Relaxed structures from a DFT study of a Ga dangling bond (backed by three N) near the interface of HfO2 on GaN(0001)

They can include metastable forms and reference structures, such as a clean host or a free molecule. Learned potentials proposed many of the starting structures, and made any amorphous part.

A reaction's end (Ga75H5Hf36N75O73, charge +1), relaxed in r2SCAN:
264
Lattice="11.4785 0 0 -0.4415 11.47 0 0.3635 -0.1144 23.3649" pbc="T T T"
N 6.72 0.427 0.063
N 8.951 2.612 0.066
N 5.776 3.396 0.065
N 2.567 3.988 0.108
N 10.977 4.733 0.132
N 4.89 6.396 0.113
N 1.835 7.035 0.141
N 10.256 7.881 0.085
N 1.004 10.259 0.102
N 0.579 1.602 0.16
N 7.008 8.645 0.199
N 4.168 9.354 0.202
N 8.012 5.645 0.262
N 9.333 10.936 0.313
N 3.673 0.987 0.364
Ga 4.371 4.582 0.724
Ga 0.555 8.438 0.708
Ga 8.824 9.086 0.72
Ga 8.486 0.855 0.776
Ga 10.734 2.92 0.809
Ga 7.548 3.796 0.777
Ga 1.256 5.269 0.802
Ga 9.837 6.116 0.821
Ga 5.844 10.087 0.843
Ga 2.804 10.604 0.77
Ga 5.398 1.64 0.861
Ga 2.248 2.209 0.897
Ga 6.635 6.867 0.944
Ga 3.555 7.616 0.895
Ga -0.334 11.402 0.973
N 8.466 0.769 2.743
N 7.573 3.821 2.748
N 4.441 4.582 2.719
N 0.51 8.4 2.706
N 8.881 9.143 2.719
N 5.38 1.548 2.795
N 2.266 2.264 2.83
N 10.675 3.009 2.78
N 1.353 5.324 2.761
N 9.775 6.108 2.775
N 6.663 6.863 2.847
N 3.575 7.628 2.819
N 5.824 9.982 2.794
N 2.728 10.673 2.758
N -0.376 11.423 2.871
Ga 6.711 0.28 3.427
Ga 3.61 0.986 3.406
Ga 8.9 2.54 3.407
Ga 5.795 3.341 3.395
Ga 2.693 4.066 3.404
Ga 11.079 4.806 3.412
Ga 8.018 5.594 3.428
Ga 4.886 6.341 3.431
Ga 1.792 7.112 3.402
Ga 10.22 7.901 3.384
Ga 7.13 8.673 3.413
Ga 4.055 9.425 3.409
Ga 0.978 10.148 3.425
Ga 9.307 10.919 3.408
Ga 0.5 1.754 3.462
N 6.698 0.242 5.371
N 3.598 0.993 5.359
N 0.49 1.764 5.403
N 8.893 2.529 5.374
N 5.8 3.313 5.352
N 2.699 4.068 5.363
N 11.082 4.819 5.377
N 8.005 5.596 5.381
N 4.905 6.359 5.378
N 1.806 7.115 5.367
N 10.207 7.89 5.357
N 7.125 8.653 5.372
N 4.042 9.409 5.366
N 0.946 10.164 5.381
N 9.318 10.93 5.367
Ga 11.526 -0.03 6.001
Ga 8.456 0.741 6.019
Ga 5.368 1.514 5.974
Ga 2.269 2.271 5.981
Ga 10.651 3.044 6.036
Ga 7.57 3.808 5.998
Ga 4.469 4.575 5.99
Ga 1.368 5.333 6.008
Ga 9.772 6.108 6.012
Ga 6.673 6.875 6.011
Ga 3.574 7.632 6.002
Ga 0.485 8.386 6.017
Ga 8.884 9.155 6.028
Ga 5.803 9.925 6.005
Ga 2.715 10.678 5.998
N 5.376 1.492 7.918
N 2.266 2.268 7.929
N 4.478 4.571 7.936
N 2.705 10.676 7.949
N 11.52 -0.016 7.96
N 8.453 0.723 7.98
N 10.656 3.046 8.016
N 7.577 3.8 7.955
N 1.366 5.331 7.979
N 9.762 6.103 7.98
N 6.666 6.878 7.978
N 3.567 7.629 7.969
N 0.47 8.384 7.979
N 8.877 9.158 7.994
N 5.792 9.915 7.959
Ga 3.607 1.001 8.536
Ga 5.797 3.275 8.533
Ga 2.716 4.047 8.544
Ga 6.68 0.214 8.604
Ga 0.52 1.751 8.6
Ga 8.878 2.502 8.595
Ga 11.079 4.847 8.641
Ga 7.99 5.595 8.592
Ga 4.894 6.354 8.591
Ga 1.802 7.12 8.6
Ga 10.181 7.88 8.648
Ga 7.108 8.666 8.646
Ga 4.035 9.413 8.601
Ga 0.927 10.182 8.565
Ga 9.338 10.931 8.652
N 3.625 1.006 10.461
N 5.802 3.255 10.461
N 2.749 4.033 10.484
N 7.961 5.587 10.55
N 0.916 10.193 10.505
N 6.682 0.194 10.562
N 0.549 1.761 10.582
N 8.874 2.474 10.576
N 4.863 6.353 10.565
N 1.774 7.112 10.588
N 10.165 7.874 10.616
N 7.089 8.684 10.61
N 4.018 9.417 10.566
N 9.355 10.932 10.632
N 11.081 4.856 10.662
Ga 2.355 2.265 11.128
Ga 10.656 3.026 11.078
Ga 7.532 3.78 11.064
Ga 4.511 4.524 11.117
Ga 1.449 5.273 11.13
Ga 6.645 6.893 11.145
Ga 0.449 8.445 11.121
Ga 2.688 10.718 11.079
Ga 8.418 0.665 11.208
Ga 5.376 1.496 11.156
Ga 3.541 7.65 11.161
Ga 11.564 -0.025 11.263
Ga 9.68 6.116 11.318
Ga 8.859 9.152 11.33
Ga 5.745 9.944 11.324
O 10.581 2.805 12.938
O 7.51 3.68 12.941
O 4.806 4.229 12.943
O 2.048 5.253 12.941
H 8.838 9.198 12.898
O 2.488 11.022 12.866
O 5.334 1.304 12.958
O 2.502 2.384 13.031
O 6.402 6.929 13
O 0.599 8.617 13.001
O 0.314 0.072 13.137
O 9.223 6.237 13.104
O 3.349 7.847 13.059
O 8.284 0.602 13.155
O 5.6 9.899 13.208
Hf 8.816 2.472 13.91
Hf 1.486 7.019 13.887
Hf 0.682 1.926 13.989
H 7.631 8.648 14.013
Hf 6.432 5.115 14.084
Hf 5.031 8.03 14.145
Hf 3.894 0.847 14.151
Hf 3.33 4.331 14.324
Hf 1.218 10.184 14.329
O 4.686 6.032 14.605
O 11.43 5.946 14.688
O 7.095 8.886 14.797
Hf 6.911 11.169 14.792
Hf 9.433 6.132 15.04
O 8.955 4.074 15.099
O 1.84 0.796 15.171
O 1.483 3.404 15.198
O 3.072 10.452 15.165
O 10.463 1.831 15.379
O 2.414 5.899 15.415
O 5.524 0.458 15.546
O 3.958 2.551 15.465
O 1.482 8.26 15.466
O 7.756 1.677 15.555
O 7.444 6.309 15.595
O 6.043 4.098 15.768
O -0.142 10.12 15.807
O 8.602 10.717 15.9
O 4.336 8.386 16.067
O 9.716 7.906 16.247
Hf 0.71 4.929 16.343
Hf 10.787 0.179 16.678
Hf 5.969 2.254 16.706
Hf 7.917 8.811 16.709
Hf 4.189 10.429 16.823
O 10.015 5.227 16.888
O 6.279 10.153 16.873
Hf 9.379 3.11 16.951
Hf 3.014 7.122 16.971
Hf 2.512 2.226 17.061
Hf 0.042 8.575 17.206
O 4.677 5.857 17.295
O 2.449 4.353 17.369
Hf 6.692 5.456 17.429
O 0.754 6.586 17.508
O 0.881 1.156 17.598
O 7.532 3.444 17.603
O 11.435 3.531 17.578
O 3.549 0.514 17.721
O 2.091 8.907 17.839
O 6.899 7.527 17.917
O 9.823 1.401 18.058
O 4.442 2.828 18.112
O 10.661 10.192 18.202
O 6.112 0.847 18.28
O 8.204 9.591 18.635
Hf 3.837 4.751 18.812
O 8.431 5.83 18.806
O 4.502 9.749 18.76
Hf 10.406 5.648 18.871
O 3.095 6.73 19.037
O 10.506 7.67 19.11
Hf 6.389 10.563 19.116
Hf 11.541 2.256 19.209
O 2.147 2.724 19.326
O 5.875 4.861 19.26
Hf 4.307 1.149 19.635
O 10.07 3.726 19.6
Hf 2.9 8.91 19.692
Hf 7.896 7.583 19.755
Hf 9.674 10.491 19.945
O 11.422 0.569 20.343
O 2.412 10.717 20.34
O 8.361 0.155 20.403
O 6.456 8.941 20.449
O 5.725 0.035 20.688
O 5.555 2.489 20.681
O 1.382 5.134 20.737
O 1.391 7.904 20.833
O 3.914 4.699 20.963
O 9.066 8.746 20.972
O 10.062 5.911 21.053
O 4.027 7.908 21.105
Hf 6.154 4.399 21.177
O 6.895 6.46 21.188
O 11.197 9.861 21.225
O 2.966 1.49 21.324
O 11.665 2.881 21.277
O 7.933 3.404 21.251
Hf 10.875 7.838 21.293
Hf 2.135 3.354 21.449
Hf 7.103 1.319 21.477
Hf 2.655 6.446 21.454
Hf 1.485 -0.077 21.615
Hf 9.981 3.931 21.66
Hf 5.783 8.043 22.08
H 8.27 5.772 22.637
H 3.988 0.975 22.711
H 9.796 10.829 22.666

A reaction's end (Ga75H5Hf36N75O73, charge +1), relaxed in r2SCAN:
264
Lattice="11.4785 0 0 -0.4415 11.47 0 0.3635 -0.1144 23.3649" pbc="T T T"
N 6.721 0.421 0.078
N 8.949 2.604 0.072
N 5.779 3.38 0.075
N 2.566 3.978 0.108
N 10.979 4.728 0.138
N 4.894 6.381 0.111
N 1.835 7.028 0.133
N 10.253 7.876 0.094
N 0.999 10.254 0.107
N 0.572 1.591 0.171
N 7.003 8.638 0.203
N 4.168 9.347 0.209
N 8.013 5.639 0.265
N 9.331 10.928 0.323
N 3.671 0.979 0.364
Ga 4.371 4.57 0.717
Ga 0.558 8.432 0.699
Ga 8.819 9.079 0.718
Ga 8.485 0.848 0.778
Ga 10.733 2.914 0.806
Ga 7.548 3.79 0.775
Ga 1.261 5.265 0.794
Ga 9.838 6.11 0.82
Ga 5.843 10.08 0.839
Ga 2.802 10.596 0.761
Ga 5.396 1.629 0.866
Ga 2.247 2.202 0.89
Ga 6.632 6.862 0.939
Ga 3.557 7.606 0.882
Ga -0.336 11.389 0.98
N 8.471 0.763 2.749
N 7.577 3.816 2.75
N 4.445 4.574 2.717
N 0.515 8.393 2.706
N 8.884 9.136 2.725
N 5.382 1.542 2.8
N 2.27 2.257 2.828
N 10.679 3.003 2.781
N 1.359 5.318 2.758
N 9.78 6.103 2.779
N 6.667 6.857 2.847
N 3.58 7.62 2.812
N 5.829 9.975 2.797
N 2.732 10.667 2.756
N -0.373 11.416 2.88
Ga 6.714 0.274 3.422
Ga 3.612 0.979 3.401
Ga 8.905 2.537 3.402
Ga 5.798 3.336 3.39
Ga 2.698 4.059 3.397
Ga 11.087 4.8 3.403
Ga 8.022 5.588 3.421
Ga 4.889 6.333 3.422
Ga 1.8 7.104 3.392
Ga 10.227 7.895 3.378
Ga 7.133 8.665 3.408
Ga 4.059 9.417 3.397
Ga 0.985 10.141 3.417
Ga 9.31 10.913 3.406
Ga 0.506 1.75 3.455
N 5.807 3.309 5.35
N 6.704 0.239 5.37
N 3.605 0.989 5.357
N 0.5 1.761 5.4
N 8.902 2.527 5.372
N 2.707 4.063 5.361
N 11.095 4.814 5.373
N 8.014 5.59 5.378
N 4.912 6.352 5.373
N 1.818 7.108 5.361
N 10.218 7.885 5.362
N 7.134 8.646 5.376
N 4.048 9.402 5.361
N 0.957 10.159 5.377
N 9.326 10.925 5.373
Ga 8.461 0.742 6.004
Ga 5.373 1.512 5.966
Ga 2.279 2.268 5.977
Ga 10.661 3.04 6.029
Ga 7.575 3.803 5.992
Ga 4.476 4.57 5.987
Ga 1.379 5.328 6.004
Ga 9.782 6.096 5.997
Ga 6.679 6.863 5.998
Ga 3.585 7.626 5.994
Ga 0.504 8.38 6.002
Ga 8.893 9.149 6.017
Ga 5.806 9.923 5.991
Ga 2.726 10.675 5.99
Ga 11.1 11.437 5.985
N 5.385 1.493 7.912
N 2.28 2.267 7.927
N 4.488 4.568 7.935
N 2.718 10.675 7.943
N 11.541 -0.015 7.95
N 8.461 0.727 7.968
N 10.669 3.042 8.011
N 7.585 3.798 7.951
N 1.38 5.329 7.978
N 9.777 6.089 7.971
N 6.675 6.864 7.972
N 3.583 7.623 7.963
N 0.5 8.38 7.969
N 8.893 9.153 8.012
N 5.797 9.914 7.951
Ga 3.619 1 8.535
Ga 5.806 3.273 8.535
Ga 2.729 4.044 8.547
Ga 6.686 0.218 8.589
Ga 0.537 1.754 8.595
Ga 8.89 2.507 8.587
Ga 11.098 4.838 8.641
Ga 8.004 5.588 8.587
Ga 4.9 6.346 8.596
Ga 1.828 7.112 8.605
Ga 10.226 7.856 8.593
Ga 7.095 8.649 8.596
Ga 4.037 9.407 8.595
Ga 0.946 10.182 8.559
Ga 9.358 10.957 8.6
N 6.695 0.199 10.54
N 3.639 1.006 10.46
N 5.813 3.255 10.463
N 2.762 4.032 10.486
N 7.986 5.583 10.545
N 0.934 10.194 10.497
N 0.561 1.76 10.573
N 8.889 2.472 10.562
N 4.879 6.351 10.567
N 1.8 7.111 10.592
N 10.212 7.859 10.59
N 7.095 8.67 10.604
N 4.029 9.411 10.555
N 9.375 10.946 10.625
N 11.1 4.855 10.664
Ga 8.886 9.147 10.948
Ga 2.369 2.265 11.135
Ga 10.669 3.022 11.085
Ga 7.545 3.775 11.063
Ga 4.522 4.522 11.132
Ga 1.469 5.272 11.146
Ga 0.496 8.448 11.128
Ga 2.708 10.719 11.087
Ga 8.417 0.68 11.203
Ga 5.386 1.497 11.165
Ga 6.66 6.864 11.163
Ga 3.567 7.651 11.203
Ga 11.605 -0.016 11.269
Ga 9.702 6.101 11.322
Ga 5.743 9.96 11.299
O 10.582 2.789 12.932
O 7.523 3.675 12.929
O 2.069 5.262 12.949
O 2.482 11.029 12.864
O 5.354 1.281 12.965
O 2.496 2.381 13.026
O 4.808 4.218 12.954
O 6.421 6.898 12.997
O 0.6 8.62 12.999
O 0.297 0.064 13.136
O 8.31 0.57 13.125
O 9.256 6.349 13.084
O 3.383 7.87 13.082
H 9.219 9.55 13.13
O 5.628 9.923 13.148
H 8.895 8.864 13.156
Hf 8.809 2.453 13.927
Hf 1.527 7.037 13.895
Hf 0.686 1.931 13.999
Hf 6.443 5.094 14.105
Hf 3.904 0.835 14.17
Hf 5.135 8.039 14.195
Hf 3.349 4.342 14.352
Hf 1.23 10.19 14.351
O 4.707 6.036 14.616
O 11.437 5.967 14.678
Hf 6.864 11.092 14.708
Hf 9.435 6.18 15.035
O 6.852 8.991 14.956
O 8.953 4.1 15.061
O 1.858 0.793 15.156
O 1.478 3.412 15.195
O 3.083 10.45 15.165
O 10.454 1.837 15.371
O 2.418 5.915 15.425
O 7.743 1.694 15.537
O 3.959 2.54 15.462
O 1.46 8.278 15.474
O 5.538 0.416 15.559
O 7.437 6.318 15.584
O 6.025 4.093 15.784
O 11.318 10.146 15.8
O 8.562 10.718 15.87
O 4.303 8.384 16.111
O 9.696 7.932 16.229
Hf 0.7 4.944 16.335
Hf 10.727 0.177 16.686
Hf 5.995 2.232 16.723
Hf 7.838 8.829 16.661
Hf 9.37 3.135 16.927
O 9.996 5.255 16.868
Hf 4.182 10.398 16.859
Hf 2.99 7.129 17.002
Hf 2.515 2.221 17.065
O 6.247 10.202 17.082
Hf 0.006 8.589 17.199
O 4.657 5.861 17.308
O 2.434 4.357 17.364
Hf 6.679 5.466 17.434
O 0.731 6.598 17.511
O 0.851 1.185 17.564
O 7.536 3.456 17.596
O 11.402 3.575 17.593
O 3.551 0.52 17.718
O 6.883 7.517 17.912
O 2.069 8.916 17.855
O 9.798 1.428 18.047
O 4.426 2.835 18.111
O 10.646 10.206 18.202
O 6.123 0.926 18.355
O 8.202 9.585 18.656
Hf 3.828 4.742 18.808
O 8.424 5.822 18.807
O 4.448 9.82 18.833
Hf 10.399 5.643 18.867
O 3.075 6.732 19.064
O 10.456 7.672 19.112
Hf 6.389 10.579 19.148
Hf 11.527 2.262 19.2
O 2.128 2.723 19.319
O 5.867 4.858 19.258
Hf 4.319 1.15 19.64
O 10.064 3.729 19.617
Hf 7.908 7.6 19.723
Hf 2.865 8.934 19.713
Hf 9.65 10.488 19.954
O 11.406 0.572 20.325
O 8.361 0.172 20.426
O 6.446 8.938 20.442
O 2.368 10.733 20.354
O 5.713 0.056 20.737
O 5.541 2.509 20.701
O 1.36 5.131 20.722
O 1.359 7.908 20.839
O 3.898 4.709 20.96
O 9.046 8.752 20.996
O 10.061 5.911 21.061
O 4.006 7.926 21.12
Hf 6.15 4.415 21.174
O 6.894 6.468 21.176
O 11.174 9.872 21.243
O 2.955 1.501 21.333
O 11.663 2.869 21.284
O 7.928 3.424 21.263
Hf 10.849 7.842 21.3
Hf 2.131 3.357 21.439
Hf 2.636 6.448 21.425
Hf 7.092 1.338 21.493
Hf 1.452 -0.053 21.619
Hf 9.979 3.934 21.661
Hf 5.783 8.035 22.061
H 8.273 5.765 22.64
H 3.99 0.969 22.711
H 9.798 10.816 22.677

A reaction's end (Ga75H5Hf36N75O73, charge +1), relaxed in HSE06:
264
Lattice="11.4785 0 0 -0.4415 11.47 0 0.3635 -0.1144 23.3649" pbc="T T T"
N 6.72 0.434 0.073
N 8.952 2.615 0.083
N 5.774 3.403 0.075
N 2.569 3.994 0.118
N 10.975 4.733 0.148
N 4.885 6.41 0.133
N 10.255 7.882 0.089
N 1.001 10.263 0.113
N 0.58 1.609 0.179
N 1.836 7.037 0.165
N 7.006 8.65 0.21
N 4.166 9.359 0.218
N 8.008 5.649 0.272
N 9.334 10.94 0.326
N 3.669 0.993 0.37
Ga 4.372 4.589 0.732
Ga 0.55 8.441 0.716
Ga 8.827 9.089 0.729
Ga 8.486 0.858 0.788
Ga 10.734 2.922 0.826
Ga 7.547 3.801 0.784
Ga 1.254 5.269 0.815
Ga 9.834 6.12 0.827
Ga 2.8 10.611 0.78
Ga 5.395 1.646 0.867
Ga 2.248 2.214 0.909
Ga 3.553 7.624 0.917
Ga 5.844 10.092 0.854
Ga 6.636 6.873 0.955
Ga -0.333 11.407 0.982
N 4.441 4.587 2.727
N 0.508 8.404 2.714
N 8.88 9.146 2.727
N 8.465 0.772 2.752
N 5.379 1.552 2.8
N 2.267 2.268 2.84
N 10.674 3.011 2.792
N 7.572 3.824 2.755
N 1.351 5.327 2.772
N 9.774 6.111 2.781
N 3.573 7.633 2.835
N 5.823 9.986 2.802
N 2.727 10.677 2.766
N 6.662 6.867 2.855
N -0.376 11.426 2.88
Ga 6.71 0.285 3.432
Ga 3.61 0.99 3.412
Ga 8.898 2.544 3.413
Ga 5.794 3.345 3.399
Ga 2.693 4.07 3.41
Ga 11.077 4.81 3.418
Ga 8.017 5.597 3.433
Ga 4.886 6.345 3.438
Ga 1.79 7.115 3.408
Ga 10.219 7.904 3.389
Ga 7.13 8.677 3.418
Ga 4.055 9.431 3.416
Ga 0.977 10.151 3.43
Ga 9.308 10.923 3.413
Ga 0.5 1.757 3.468
N 6.697 0.246 5.375
N 3.598 0.996 5.363
N 0.49 1.767 5.408
N 8.892 2.532 5.378
N 5.8 3.315 5.355
N 2.699 4.071 5.368
N 11.082 4.822 5.381
N 8.005 5.598 5.384
N 4.905 6.361 5.383
N 1.805 7.118 5.371
N 10.206 7.892 5.36
N 7.125 8.656 5.375
N 4.041 9.413 5.371
N 0.946 10.166 5.385
N 9.317 10.933 5.371
Ga 11.526 -0.028 6.001
Ga 8.455 0.743 6.02
Ga 5.368 1.517 5.975
Ga 2.269 2.273 5.982
Ga 10.65 3.046 6.037
Ga 7.569 3.81 6
Ga 4.469 4.577 5.992
Ga 1.367 5.336 6.008
Ga 9.771 6.111 6.013
Ga 6.673 6.878 6.012
Ga 3.574 7.635 6.002
Ga 0.484 8.388 6.017
Ga 8.883 9.157 6.028
Ga 5.803 9.929 6.006
Ga 2.715 10.681 6
N 5.376 1.495 7.919
N 2.267 2.27 7.928
N 4.478 4.572 7.936
N 2.705 10.678 7.949
N 11.52 -0.015 7.958
N 8.452 0.725 7.979
N 10.655 3.047 8.015
N 7.576 3.802 7.955
N 1.365 5.333 7.977
N 9.762 6.105 7.979
N 6.667 6.879 7.977
N 3.567 7.631 7.968
N 0.471 8.386 7.977
N 8.877 9.16 7.992
N 5.791 9.917 7.958
Ga 3.606 1.003 8.532
Ga 5.798 3.277 8.532
Ga 2.715 4.049 8.538
Ga 6.679 0.215 8.6
Ga 0.52 1.752 8.594
Ga 8.877 2.504 8.591
Ga 11.078 4.848 8.636
Ga 7.991 5.597 8.589
Ga 4.894 6.356 8.586
Ga 1.802 7.122 8.595
Ga 10.182 7.882 8.642
Ga 7.108 8.668 8.64
Ga 4.035 9.415 8.599
Ga 0.927 10.185 8.561
Ga 9.338 10.933 8.646
N 3.624 1.008 10.457
N 5.804 3.256 10.46
N 2.747 4.035 10.478
N 7.962 5.588 10.546
N 0.918 10.195 10.499
N 6.682 0.194 10.557
N 0.549 1.763 10.574
N 8.873 2.476 10.572
N 4.863 6.353 10.557
N 1.775 7.114 10.58
N 10.169 7.877 10.607
N 7.088 8.682 10.603
N 4.019 9.419 10.563
N 9.356 10.934 10.624
N 11.081 4.856 10.653
Ga 2.354 2.267 11.118
Ga 10.656 3.026 11.068
Ga 7.533 3.783 11.06
Ga 4.509 4.525 11.105
Ga 1.447 5.276 11.116
Ga 6.645 6.893 11.138
Ga 0.452 8.447 11.113
Ga 2.688 10.72 11.074
Ga 8.418 0.665 11.198
Ga 5.375 1.495 11.15
Ga 3.541 7.65 11.152
Ga 11.565 -0.023 11.252
Ga 9.683 6.12 11.307
Ga 8.86 9.153 11.314
Ga 5.748 9.943 11.317
O 10.58 2.788 12.924
O 7.514 3.687 12.939
O 4.79 4.229 12.933
O 2.033 5.257 12.931
H 8.832 9.199 12.887
O 2.488 11.022 12.861
O 5.327 1.296 12.95
O 2.493 2.389 13.023
O 6.399 6.92 12.993
O 3.355 7.84 13.05
O 0.61 8.614 12.991
O 0.318 0.072 13.126
O 8.282 0.602 13.145
O 9.251 6.245 13.094
O 5.618 9.892 13.205
Hf 8.817 2.47 13.9
Hf 1.489 7.02 13.885
Hf 0.679 1.923 13.982
H 7.632 8.647 14.023
Hf 3.89 0.846 14.146
Hf 6.41 5.107 14.075
Hf 5.034 8.024 14.138
Hf 3.311 4.326 14.308
Hf 1.217 10.189 14.32
O 4.68 6.031 14.598
O 11.435 5.953 14.695
O 7.098 8.876 14.806
Hf 6.906 11.169 14.776
Hf 9.436 6.132 15.027
O 9.003 4.062 15.087
O 1.837 0.794 15.158
O 1.477 3.401 15.195
O 3.069 10.465 15.162
O 10.464 1.821 15.37
O 2.414 5.892 15.404
O 5.525 0.456 15.54
O 7.748 1.677 15.534
O 3.95 2.545 15.458
O 1.484 8.267 15.456
O 7.446 6.261 15.567
O 6.029 4.088 15.762
O -0.137 10.122 15.806
O 8.599 10.729 15.895
O 4.327 8.39 16.053
O 9.712 7.907 16.24
Hf 0.712 4.932 16.341
Hf 10.798 0.182 16.677
Hf 5.977 2.253 16.698
Hf 7.937 8.85 16.715
Hf 4.187 10.425 16.818
Hf 9.39 3.114 16.935
O 10.01 5.241 16.888
O 6.275 10.156 16.873
Hf 3.01 7.118 16.965
Hf 2.525 2.228 17.056
Hf 0.05 8.566 17.194
O 4.676 5.858 17.297
O 2.452 4.346 17.364
Hf 6.69 5.455 17.411
O 0.79 6.593 17.473
O 0.882 1.175 17.592
O 7.54 3.448 17.579
O 11.419 3.554 17.595
O 3.549 0.516 17.724
O 2.095 8.898 17.838
O 6.92 7.523 17.886
O 9.834 1.411 18.047
O 4.442 2.824 18.109
O 10.638 10.181 18.188
O 6.106 0.847 18.28
O 8.186 9.592 18.648
Hf 3.839 4.751 18.81
O 8.419 5.832 18.825
O 4.493 9.754 18.758
Hf 10.38 5.637 18.877
O 3.095 6.724 19.035
O 10.574 7.648 19.103
Hf 6.374 10.565 19.123
Hf 11.543 2.257 19.21
O 5.878 4.854 19.249
O 2.148 2.739 19.337
Hf 4.316 1.151 19.627
O 10.075 3.721 19.622
Hf 2.9 8.889 19.693
Hf 7.848 7.583 19.755
Hf 9.671 10.484 19.941
O 11.429 0.557 20.327
O 2.4 10.686 20.35
O 8.361 0.148 20.408
O 6.435 8.936 20.455
O 5.729 0.039 20.686
O 5.565 2.482 20.682
O 1.397 5.127 20.794
O 1.404 7.894 20.859
O 9.069 8.715 20.934
O 3.928 4.696 20.961
O 10.076 5.9 21.058
O 4.027 7.901 21.115
Hf 6.159 4.389 21.163
O 6.873 6.459 21.2
O 11.176 9.856 21.235
O 2.965 1.47 21.319
O 11.671 2.865 21.282
O 7.937 3.39 21.267
Hf 10.881 7.826 21.283
Hf 7.109 1.318 21.481
Hf 2.14 3.344 21.455
Hf 2.667 6.439 21.488
Hf 1.485 -0.091 21.609
Hf 9.994 3.924 21.675
Hf 5.772 8.044 22.103
H 8.265 5.774 22.649
H 3.975 0.981 22.72
H 9.804 10.829 22.683
